Relaxed point defects in Ta2O5 (I-4)

Each is one defect in a periodic cell, named by the atoms that it adds and removes. Nearby atoms may have rearranged, and its site needn't be the most stable one. Unless it was free, the lattice is the bulk crystal's, which may come from another functional.

Zr in place of one Ta atom (O75Ta29Zr, charge +1), loosely relaxed in r2SCAN:
105
Lattice="0 0 -11.4628 7.919 -7.919 -5.7314 -7.919 -7.919 -5.7314" pbc="T T T"
Ta 1.891 -10.792 -19.178
O -0.805 -14.048 -19.139
Ta -1.606 -12.398 -19.097
O 2.824 -12.442 -19.104
O 0.193 -11.473 -19.121
O -1.747 -11.919 -17.168
O -4.472 -10.915 -17.174
O 2.365 -10.465 -17.232
Ta -2.823 -9.977 -17.152
Ta 4.279 -9.573 -17.228
O 6.043 -8.819 -17.23
O -3.721 -8.362 -17.196
Ta 7.692 -8.001 -17.212
O -0.997 -9.147 -17.131
O 1.23 -8.895 -15.368
O -7.709 -7.843 -15.358
O -1.242 -6.958 -15.399
O 2.822 -12.444 -15.343
O 0.194 -11.466 -15.264
Ta 1.898 -10.793 -15.299
O 3.903 -9.698 -15.298
O -0.798 -14.045 -15.218
Ta -1.597 -12.395 -15.237
O -2.536 -10.349 -15.241
O -3.835 -6.111 -15.226
O 2.547 -5.552 -15.247
Ta -0.014 -7.923 -14.401
O 6.114 -8.715 -13.48
O 2.357 -10.483 -13.394
Ta 4.45 -9.499 -13.407
O -0.938 -9.149 -13.369
O -3.496 -8.13 -13.358
Ta -7.872 -7.924 -13.406
O 0.928 -6.707 -13.382
Ta -4.401 -6.324 -13.379
O -2.301 -5.357 -13.386
O -1.779 -11.878 -13.341
O -4.515 -10.729 -13.347
Ta -2.826 -9.841 -13.329
O 3.498 -7.736 -13.343
O -6.06 -7.113 -13.347
Ta 2.816 -6.02 -13.322
O 4.519 -5.151 -13.339
O 1.78 -3.994 -13.343
O -0.928 -14.073 -11.454
O 2.534 -12.583 -11.533
O 0.16 -11.41 -11.456
Ta 1.833 -10.685 -11.509
O 3.94 -9.752 -11.492
O 1.208 -8.849 -11.505
O -7.895 -7.921 -11.47
O -1.214 -6.945 -11.489
O -3.869 -6.121 -11.489
Ta -1.887 -5.048 -11.503
O -0.194 -4.333 -11.456
O -2.835 -3.383 -11.49
O 0.924 -1.746 -11.452
O 1.797 -13.86 -11.358
Ta -1.63 -12.373 -11.436
O -2.527 -10.293 -11.431
O 2.486 -5.596 -11.427
Ta 1.605 -3.465 -11.436
Ta -0.019 -7.895 -10.471
O 2.355 -10.495 -9.609
Ta 4.445 -9.497 -9.582
O -3.497 -8.135 -9.574
Ta -7.874 -7.925 -9.554
O 3.485 -7.734 -9.588
O -6.06 -7.115 -9.619
Ta -4.4 -6.329 -9.599
O -2.31 -5.35 -9.601
O -1.787 -11.878 -9.533
O -4.52 -10.731 -9.523
Ta -2.836 -9.85 -9.514
O -0.946 -9.15 -9.488
O 6.107 -8.707 -9.494
O 0.924 -6.684 -9.452
Ta 2.826 -6.01 -9.516
O 4.525 -5.152 -9.533
O 1.788 -3.988 -9.53
O 3.894 -9.694 -7.688
O 1.208 -8.897 -7.674
O -3.853 -6.115 -7.749
Ta -1.896 -5.052 -7.713
O -0.177 -4.405 -7.653
O -2.796 -3.374 -7.688
O 0.806 -1.836 -7.658
O -2.523 -10.343 -7.618
O -7.695 -7.838 -7.581
O -1.248 -6.966 -7.633
O 2.544 -5.553 -7.608
Ta 1.613 -3.491 -7.619
Ta -0.01 -7.937 -6.667
Zr -4.171 -6.433 -5.754
O -2.354 -5.285 -5.763
O 3.548 -7.708 -5.734
O 0.956 -6.71 -5.673
Ta 2.825 -6.001 -5.688
O 4.487 -5.073 -5.708
O 1.777 -3.989 -5.704
Ta -1.899 -5.051 -3.83
O -0.177 -4.406 -3.8
Ta 1.605 -3.496 -3.787
O -2.795 -3.369 -3.819
O 0.802 -1.836 -3.776

Zr in place of one Ta atom (O75Ta29Zr, charge +3), loosely relaxed in r2SCAN:
105
Lattice="0 0 -11.4628 7.919 -7.919 -5.7314 -7.919 -7.919 -5.7314" pbc="T T T"
O -0.8 -14.04 -19.232
Ta 1.88 -10.766 -19.204
Ta -1.599 -12.359 -19.099
O 2.787 -12.444 -19.126
O 0.169 -11.439 -19.131
O 5.921 -8.758 -17.471
Ta 4.262 -9.575 -17.26
O -1.806 -11.835 -17.189
O -4.624 -10.6 -17.17
O 2.312 -10.47 -17.248
Ta -2.885 -9.775 -17.171
O -3.743 -8.084 -17.238
O -1.046 -9.047 -17.139
O -6.43 -8.697 -16.039
O -7.47 -7.922 -15.364
O -1.245 -6.931 -15.355
O 2.825 -12.427 -15.35
Ta -1.61 -12.344 -15.271
O 0.184 -11.441 -15.287
Ta 1.891 -10.769 -15.316
O -2.573 -10.257 -15.291
O 3.911 -9.705 -15.315
O 1.226 -8.874 -15.332
O -3.937 -6.112 -15.313
O -0.816 -14.016 -15.173
O 2.55 -5.537 -15.248
Ta -0.002 -7.894 -14.36
O 6.138 -8.708 -13.572
O -1.816 -11.81 -13.378
O -4.509 -10.704 -13.364
O 2.412 -10.527 -13.403
Ta -2.828 -9.787 -13.368
Ta 4.462 -9.51 -13.429
O -3.509 -8.085 -13.425
O 3.537 -7.723 -13.378
Ta -4.445 -6.304 -13.395
Ta 2.855 -6.021 -13.366
O -2.364 -5.331 -13.418
O -0.939 -9.113 -13.332
O -6.095 -7.108 -13.276
O 0.961 -6.689 -13.337
O 4.522 -5.111 -13.333
O 1.818 -3.952 -13.346
Ta -7.91 -7.918 -13.216
O -1.151 -6.875 -11.562
O 2.54 -12.714 -11.522
O 0.154 -11.358 -11.492
Ta 1.887 -10.811 -11.53
O 4.015 -9.709 -11.506
O 1.299 -8.913 -11.539
O -3.869 -6.119 -11.519
Ta -1.887 -5.022 -11.542
O -0.219 -4.197 -11.542
O -2.868 -3.398 -11.494
O -0.795 -13.872 -11.397
Ta -1.672 -12.239 -11.444
O -2.561 -10.238 -11.447
O 7.818 -7.916 -11.412
O 2.515 -5.518 -11.431
Ta 1.674 -3.651 -11.408
O 0.7 -1.879 -10.964
Ta 0.042 -7.92 -10.596
O -6.087 -7.079 -9.758
Ta -4.44 -6.302 -9.652
O 2.384 -10.538 -9.642
Ta 4.462 -9.504 -9.591
O -0.936 -9.102 -9.564
O 3.531 -7.735 -9.573
O -2.31 -5.34 -9.643
O 4.52 -5.123 -9.567
O -1.815 -11.8 -9.52
O -4.499 -10.689 -9.549
Ta -2.816 -9.774 -9.504
O -3.502 -8.074 -9.538
Ta -7.889 -7.899 -9.451
O 0.963 -6.715 -9.545
Ta 2.853 -6.028 -9.466
O 1.829 -4.038 -9.501
O 6.132 -8.711 -9.375
Ta -1.841 -5.035 -7.812
O 3.849 -9.732 -7.719
O 1.201 -8.88 -7.702
O -1.25 -6.932 -7.664
O -3.904 -6.09 -7.727
O -0.147 -4.387 -7.725
O -2.763 -3.381 -7.673
O -2.563 -10.248 -7.599
O -7.422 -7.847 -7.603
O 2.553 -5.569 -7.596
Ta 1.641 -3.457 -7.597
O 0.811 -1.806 -7.611
Ta -0.005 -7.897 -6.699
Zr 7.602 -7.846 -5.858
Ta -4.072 -6.152 -5.793
O -2.353 -5.306 -5.782
O 3.453 -7.733 -5.712
O 0.921 -6.661 -5.689
Ta 2.825 -6.013 -5.679
O 4.512 -5.113 -5.717
O 1.774 -3.971 -5.707
O -2.775 -3.381 -3.88
Ta -1.838 -5.029 -3.791
O -0.148 -4.38 -3.752
Ta 1.651 -3.441 -3.796
O 0.809 -1.806 -3.822

Zr in place of one Ta atom (O75Ta29Zr, charge +2, atomic moments summing to 0.8 μB), loosely relaxed in r2SCAN:
105
Lattice="0 0 -11.4628 7.919 -7.919 -5.7314 -7.919 -7.919 -5.7314" pbc="T T T"
O -0.813 -14.065 -19.152
Ta 1.875 -10.809 -19.184
O 2.812 -12.451 -19.117
Ta -1.617 -12.419 -19.11
O 0.179 -11.485 -19.111
O -1.76 -11.933 -17.169
O -4.467 -10.93 -17.174
O 2.346 -10.473 -17.237
Ta -2.804 -10.032 -17.155
Ta 4.241 -9.566 -17.233
O -0.996 -9.141 -17.151
O 6.007 -8.809 -17.243
O -3.717 -8.398 -17.207
Ta 7.677 -8.045 -17.215
O 1.235 -8.904 -15.351
O -7.682 -7.828 -15.377
O -1.284 -6.962 -15.398
O 2.806 -12.453 -15.338
O 0.181 -11.47 -15.278
Ta 1.884 -10.803 -15.302
O 3.888 -9.723 -15.296
O 2.542 -5.552 -15.253
O -0.797 -14.058 -15.198
Ta -1.597 -12.411 -15.227
O -2.523 -10.358 -15.239
O -3.88 -6.109 -15.241
Ta -0.027 -7.918 -14.422
O 6.113 -8.729 -13.52
O 2.334 -10.509 -13.375
Ta 4.45 -9.5 -13.415
O -0.929 -9.139 -13.365
O -3.489 -8.128 -13.368
Ta -7.873 -7.934 -13.414
O 3.473 -7.751 -13.361
O 0.903 -6.688 -13.411
Ta -4.41 -6.336 -13.375
O -2.315 -5.349 -13.39
O -1.774 -11.88 -13.339
O -4.507 -10.723 -13.339
Ta -2.815 -9.841 -13.327
O -6.068 -7.12 -13.326
Ta 2.802 -6.029 -13.326
O 4.508 -5.168 -13.344
O 1.784 -4.003 -13.343
O -0.834 -14.06 -11.466
O 2.628 -12.546 -11.533
O 0.181 -11.367 -11.469
Ta 1.78 -10.494 -11.511
O 3.91 -9.704 -11.493
O 1.185 -8.709 -11.503
O -1.265 -6.931 -11.466
O -3.877 -6.113 -11.491
Ta -1.909 -5.017 -11.504
O -0.201 -4.34 -11.452
O -2.852 -3.374 -11.495
Ta -1.611 -12.392 -11.44
O -2.517 -10.301 -11.43
O 2.469 -5.614 -11.425
Ta 1.603 -3.481 -11.434
O 0.919 -1.766 -11.448
O 1.831 -13.594 -11.228
Ta -0.074 -7.826 -10.414
O -6.065 -7.13 -9.654
O 2.332 -10.52 -9.636
Ta 4.446 -9.497 -9.58
O -3.489 -8.133 -9.567
Ta -7.872 -7.937 -9.553
O 3.457 -7.747 -9.573
Ta -4.411 -6.338 -9.608
O -2.331 -5.332 -9.596
O -1.777 -11.886 -9.541
O -4.521 -10.73 -9.528
Ta -2.838 -9.857 -9.519
O -0.944 -9.152 -9.479
O 6.102 -8.712 -9.456
Ta 2.826 -6.011 -9.511
O 4.522 -5.163 -9.531
O 1.797 -3.991 -9.528
O 0.899 -6.638 -9.404
O 3.877 -9.719 -7.698
O 1.207 -8.908 -7.697
O -1.277 -6.968 -7.659
O -3.908 -6.116 -7.736
Ta -1.889 -5.04 -7.724
O -0.18 -4.397 -7.655
O 0.808 -1.838 -7.669
O -2.521 -10.364 -7.626
O -7.648 -7.829 -7.563
O 2.552 -5.544 -7.603
Ta 1.626 -3.488 -7.62
O -2.818 -3.385 -7.637
Ta -0.017 -7.939 -6.702
Zr -4.061 -6.497 -5.758
O -2.339 -5.349 -5.766
O 3.515 -7.72 -5.737
O 0.944 -6.724 -5.689
Ta 2.819 -5.998 -5.689
O 4.521 -5.123 -5.706
O 1.781 -3.997 -5.704
O -0.012 -0.021 -5.739
O -2.813 -3.38 -3.874
Ta -1.895 -5.046 -3.815
O -0.18 -4.409 -3.798
Ta 1.609 -3.499 -3.785
O 0.796 -1.845 -3.768

Zr in place of one Ta atom (O150Ta59Zr, charge -1), relaxed in r2SCAN:
210
Lattice="7.919 7.919 9.5523 -7.919 7.919 9.5523 0 -15.8381 3.8209" pbc="T T T"
O -0.099 -0.054 1.918
O 0.164 -11.404 3.821
O -1.241 -6.974 3.773
O -0.202 -4.408 3.823
Ta 1.598 -3.492 3.846
O 0.813 -1.834 3.838
Ta 0.006 -0.002 3.81
O 1.83 0.802 3.756
O -0.796 1.83 3.831
O -1.836 -0.809 3.858
Ta -0.008 -7.909 4.787
O -2.374 -5.381 5.688
O 0.009 -0.006 5.73
O 3.996 1.782 5.719
O -1.777 3.977 5.748
O -1.791 -11.854 5.756
O -0.951 -9.161 5.775
O 0.944 -6.672 5.781
Ta 2.839 -6.006 5.772
O 1.786 -3.989 5.755
O 2.795 -12.443 7.642
O 0.197 -11.428 7.635
Ta 1.912 -10.757 7.598
O 1.231 -8.857 7.607
O -1.231 -6.976 7.581
O -3.921 -6.136 7.603
Ta -1.907 -5.077 7.587
O -0.194 -4.406 7.627
O -2.801 -3.39 7.603
Ta -3.487 -1.597 7.614
O -1.831 -0.806 7.625
O 4.405 -0.205 7.642
Ta 0.002 -0.007 7.636
O -4.408 0.198 7.633
O 1.832 0.799 7.628
Ta 3.486 1.595 7.618
O -0.798 1.821 7.644
O 5.545 2.534 7.619
O 2.8 3.39 7.619
O 0.201 4.401 7.632
Ta 1.912 5.081 7.597
O 3.922 6.136 7.612
Ta -1.594 -12.356 7.662
O -2.545 -10.298 7.671
O 2.546 -5.547 7.674
Ta 1.599 -3.49 7.666
O 3.394 -2.807 7.662
O 0.807 -1.835 7.658
Ta -5.077 1.911 7.682
O -3.387 2.793 7.661
Ta -1.59 3.476 7.659
O -2.534 5.522 7.662
Ta -0.006 -7.915 8.6
O 2.367 -10.456 9.519
Ta 4.432 -9.515 9.522
O -3.517 -8.132 9.52
Ta -4.426 -6.32 9.52
O -2.345 -5.369 9.488
O -5.125 -4.523 9.496
Ta -6.008 -2.837 9.511
O -3.99 -1.78 9.522
O 6.676 0.934 9.51
O 3.981 1.773 9.531
Ta 6 2.836 9.516
O 5.099 4.511 9.531
O 2.35 5.366 9.521
Ta 4.419 6.316 9.527
O 6.051 7.095 9.536
O -4.524 -10.733 9.579
Ta -2.839 -9.839 9.587
O -0.947 -9.16 9.592
O 3.51 -7.717 9.553
O 0.944 -6.677 9.591
Ta 2.84 -6.006 9.593
O 4.528 -5.117 9.572
O 1.786 -3.989 9.573
O 5.372 -2.373 9.583
O -0.003 -0.005 9.551
O -5.374 2.356 9.583
O -1.76 3.945 9.576
Ta -6.325 4.423 9.578
O -4.522 5.065 9.578
Ta -2.828 5.957 9.593
O -7.133 6.061 9.567
O -0.926 6.647 9.593
O -3.484 7.64 9.552
Ta -7.909 7.92 9.553
O 1.23 -8.863 11.416
O -1.229 -6.982 11.413
O -3.869 -6.105 11.362
Ta -1.917 -5.083 11.411
O -0.193 -4.412 11.438
O -2.799 -3.386 11.419
O -5.558 -2.514 11.418
Ta -3.492 -1.6 11.437
O -1.838 -0.802 11.449
O 1.825 0.797 11.449
Ta 3.479 1.59 11.438
O 5.541 2.534 11.432
O 2.799 3.386 11.442
Ta 1.912 5.076 11.425
O 3.923 6.133 11.446
O 1.235 6.97 11.426
O -1.224 8.86 11.42
O 2.541 -5.55 11.493
O 6.127 -3.933 11.483
Ta 1.588 -3.495 11.488
O 3.386 -2.808 11.481
Ta 5.072 -1.918 11.503
O 0.8 -1.837 11.479
O 6.967 -1.241 11.502
O 4.4 -0.205 11.461
Ta -0.006 -0.011 11.464
O -4.409 0.201 11.452
O -6.978 1.241 11.499
O -0.8 1.821 11.49
Ta -5.081 1.91 11.501
O -3.39 2.796 11.491
Ta -1.592 3.474 11.496
O -6.14 3.923 11.49
O 0.201 4.4 11.475
O -2.532 5.523 11.507
Ta -0.006 -7.928 12.426
Ta 0.002 7.917 12.427
Zr -4.426 -6.339 13.345
O -2.304 -5.338 13.339
O -5.14 -4.452 13.346
Ta -6.025 -2.832 13.33
O -3.99 -1.768 13.347
O -6.69 -0.899 13.325
O 3.984 1.777 13.346
Ta 6.004 2.839 13.328
O 5.112 4.523 13.349
O 2.368 5.371 13.344
O 3.496 -7.721 13.374
O -6.182 -7.159 13.365
O 0.941 -6.687 13.419
O 7.081 -6.094 13.388
Ta 2.835 -6.008 13.415
O 4.509 -5.103 13.396
Ta 6.318 -4.434 13.397
O 1.772 -3.99 13.399
O 5.36 -2.368 13.403
O -0.001 -0.008 13.376
O -5.375 2.366 13.405
O -1.777 3.976 13.406
O -4.524 5.104 13.397
Ta -2.838 5.999 13.417
Ta 4.433 6.322 13.353
O -0.947 6.68 13.424
O -3.517 7.706 13.398
O 3.509 8.118 13.371
O 0.946 9.154 13.425
Ta -4.425 9.518 13.351
Ta 2.84 9.83 13.414
O -2.345 10.47 13.369
O 4.529 10.716 13.397
Ta -1.919 -5.08 15.248
Ta 1.913 5.077 15.245
O 1.234 6.972 15.236
O -3.867 -6.109 15.33
O 2.539 -5.551 15.319
O -0.195 -4.409 15.312
Ta 1.588 -3.493 15.312
O -2.8 -3.384 15.275
O 3.387 -2.808 15.312
O -5.56 -2.514 15.258
Ta 5.074 -1.918 15.322
O 0.801 -1.834 15.303
Ta -3.492 -1.597 15.256
O -1.836 -0.799 15.27
O 4.401 -0.206 15.279
Ta -0.004 -0.007 15.291
O -4.406 0.205 15.289
O 1.828 0.802 15.269
Ta 3.484 1.591 15.255
O -0.802 1.828 15.303
O -3.391 2.803 15.31
O 2.8 3.389 15.258
Ta -1.595 3.482 15.314
O 0.2 4.405 15.292
O -2.541 5.541 15.319
O 3.922 6.135 15.26
O -1.234 8.861 15.252
O 2.546 10.286 15.316
Ta -1.909 10.762 15.255
O -0.194 11.431 15.3
Ta 1.598 12.349 15.31
O -2.802 12.447 15.272
Ta 0.002 7.914 16.244
O 1.786 -3.992 17.223
O -3.995 -1.781 17.169
O 0.006 0.001 17.196
O -1.782 3.986 17.221
O 2.369 5.383 17.158
Ta -2.84 6.004 17.236
O -0.945 6.675 17.238
O 0.946 9.155 17.237
O 1.782 11.841 17.217
O -1.836 -0.803 19.043
O 1.225 6.98 19.043
O 0.813 -1.831 19.116
Ta 0.004 -0.001 19.116
O 1.829 0.805 19.136
O -0.798 1.834 19.123
Ta -1.596 3.486 19.131
O 0.196 4.411 19.11
O -0.202 11.41 19.109
Ta -0.003 7.916 20.06
O -0.094 -0.05 21.008

Zr in place of one Ta atom (O150Ta59Zr, atomic moments summing to 0.9 μB), loosely relaxed in r2SCAN:
210
Lattice="7.919 7.919 9.5523 -7.919 7.919 9.5523 0 -15.8381 3.8209" pbc="T T T"
O -0.099 -0.054 1.911
O 0.181 -11.417 3.82
O -1.248 -6.975 3.773
O -0.204 -4.407 3.82
Ta 1.594 -3.492 3.847
O 0.813 -1.833 3.831
O -1.839 -0.809 3.85
Ta 0.006 -0.004 3.815
O 1.828 0.802 3.75
O -0.793 1.828 3.826
Ta -0.019 -7.903 4.793
O -2.375 -5.381 5.684
O 0.012 -0.009 5.728
O 3.992 1.784 5.715
O -1.778 3.972 5.746
O -1.79 -11.851 5.751
O -0.952 -9.17 5.771
O 0.941 -6.668 5.782
Ta 2.84 -6.007 5.771
O 1.79 -3.99 5.752
O 2.795 -12.446 7.637
O 0.195 -11.428 7.63
Ta 1.91 -10.76 7.596
O 1.23 -8.859 7.604
O -1.228 -6.98 7.575
O -3.92 -6.136 7.603
Ta -1.904 -5.078 7.582
O -0.191 -4.409 7.623
O -2.799 -3.392 7.597
Ta -3.486 -1.601 7.61
O -1.832 -0.806 7.62
O 4.406 -0.203 7.644
Ta 0.002 -0.014 7.638
O -4.41 0.194 7.632
O 1.83 0.798 7.625
Ta 3.483 1.591 7.615
O -0.797 1.817 7.638
O 5.539 2.536 7.62
O 2.796 3.388 7.621
O 0.195 4.403 7.635
Ta 1.909 5.074 7.593
O 3.913 6.134 7.613
Ta -1.593 -12.359 7.661
O -2.547 -10.299 7.673
O 2.548 -5.55 7.674
Ta 1.601 -3.493 7.666
O 3.395 -2.807 7.66
O 0.807 -1.838 7.659
Ta -5.078 1.906 7.677
O -3.39 2.792 7.667
Ta -1.591 3.468 7.655
O -2.534 5.515 7.666
Ta -0.005 -7.915 8.6
O 2.361 -10.459 9.516
Ta 4.432 -9.514 9.522
O -3.517 -8.131 9.522
Ta -4.425 -6.322 9.515
O -2.338 -5.365 9.487
O -5.122 -4.525 9.498
Ta -6.007 -2.84 9.507
O -3.987 -1.784 9.522
O 6.687 0.948 9.508
O 3.986 1.782 9.529
Ta 5.987 2.834 9.515
O 5.102 4.521 9.531
O 2.352 5.372 9.519
Ta 4.395 6.312 9.527
O 6.041 7.104 9.535
O -4.523 -10.736 9.587
Ta -2.84 -9.839 9.588
O -0.949 -9.159 9.596
O 3.507 -7.721 9.555
O 0.943 -6.677 9.594
Ta 2.841 -6.007 9.592
O 4.53 -5.121 9.578
O 1.79 -3.991 9.573
O 5.372 -2.373 9.582
O -0.007 -0.004 9.551
O -5.383 2.37 9.583
O -1.77 3.95 9.576
Ta -6.327 4.401 9.577
O -4.534 5.071 9.577
Ta -2.819 5.933 9.594
O -7.095 6.09 9.563
O -0.955 6.674 9.594
O -3.553 7.602 9.553
Ta 7.893 7.904 9.552
O 1.225 -8.865 11.421
O -1.235 -6.978 11.415
O -3.862 -6.103 11.361
Ta -1.914 -5.077 11.401
O -0.189 -4.415 11.442
O -2.798 -3.388 11.427
O -5.553 -2.522 11.421
Ta -3.491 -1.598 11.429
O -1.838 -0.802 11.449
O 1.826 0.797 11.447
Ta 3.477 1.592 11.439
O 5.537 2.536 11.429
O 2.794 3.388 11.436
Ta 1.905 5.075 11.428
O 3.912 6.132 11.442
O 1.225 6.973 11.415
O -1.228 8.864 11.415
O 2.544 -5.549 11.495
O 6.129 -3.929 11.485
Ta 1.591 -3.495 11.485
O 3.391 -2.809 11.486
Ta 5.071 -1.913 11.495
O 0.801 -1.839 11.477
O 6.968 -1.244 11.502
O 4.402 -0.202 11.455
Ta -0.002 -0.014 11.463
O -4.415 0.194 11.464
O -6.979 1.243 11.495
O -0.799 1.817 11.495
Ta -5.082 1.907 11.507
O -3.394 2.792 11.485
Ta -1.593 3.467 11.501
O -6.143 3.919 11.487
O 0.193 4.402 11.471
O -2.536 5.514 11.503
Ta -0.007 -7.922 12.421
Ta -0.002 7.92 12.424
Zr -4.38 -6.34 13.343
O -2.324 -5.341 13.338
O -5.226 -4.502 13.346
Ta -6.012 -2.807 13.328
O -4.004 -1.797 13.345
O -6.714 -0.909 13.321
O 3.981 1.78 13.344
Ta 6 2.844 13.327
O 5.106 4.525 13.339
O 2.359 5.373 13.342
O 3.494 -7.72 13.373
O -6.186 -7.142 13.363
O 0.938 -6.68 13.415
O 7.128 -6.078 13.386
Ta 2.825 -6.007 13.414
O 4.54 -5.148 13.395
Ta 6.309 -4.411 13.395
O 1.783 -3.995 13.397
O 5.37 -2.387 13.402
O 0 -0.015 13.374
O -5.379 2.364 13.404
O -1.78 3.972 13.406
O -4.526 5.101 13.387
Ta -2.842 5.997 13.419
Ta 4.429 6.325 13.352
O -0.952 6.679 13.414
O -3.52 7.707 13.396
O 3.504 8.117 13.364
O 0.943 9.16 13.418
Ta -4.426 9.515 13.35
Ta 2.84 9.831 13.413
O -2.342 10.478 13.367
O 4.53 10.715 13.391
Ta 1.908 5.078 15.244
O 1.229 6.975 15.232
O -3.862 -6.108 15.328
O 2.542 -5.549 15.314
Ta -1.915 -5.077 15.254
O -0.191 -4.41 15.308
Ta 1.589 -3.49 15.312
O -2.8 -3.386 15.264
O 3.392 -2.812 15.305
O -5.557 -2.521 15.252
Ta 5.071 -1.915 15.326
O 0.803 -1.834 15.302
Ta -3.49 -1.595 15.259
O -1.836 -0.8 15.269
O 4.401 -0.204 15.277
Ta -0.001 -0.004 15.285
O -4.413 0.197 15.275
O 1.828 0.802 15.269
Ta 3.482 1.596 15.254
O -0.801 1.826 15.303
O -3.392 2.799 15.309
O 2.798 3.391 15.257
Ta -1.594 3.479 15.315
O 0.195 4.407 15.293
O -2.543 5.54 15.316
O 3.918 6.135 15.256
O -1.235 8.862 15.252
O 2.546 10.285 15.315
Ta -1.908 10.762 15.256
O -0.195 11.433 15.302
Ta 1.597 12.35 15.309
O -2.804 12.448 15.279
Ta 0.001 7.915 16.246
O 1.789 -3.988 17.222
O -3.994 -1.786 17.167
O 0.006 -0.003 17.195
O -1.783 3.985 17.222
O 2.369 5.384 17.158
Ta -2.841 6.004 17.233
O -0.946 6.675 17.24
O 0.944 9.158 17.24
O 1.78 11.839 17.22
O -1.838 -0.804 19.047
O 1.231 6.979 19.049
O 0.815 -1.828 19.12
Ta 0.006 0.001 19.108
O 1.83 0.805 19.136
O -0.793 1.833 19.124
Ta -1.594 3.484 19.129
O 0.197 4.412 19.113
O -0.22 11.453 19.109
Ta -0.001 7.914 20.061
O -0.094 -0.048 21.011
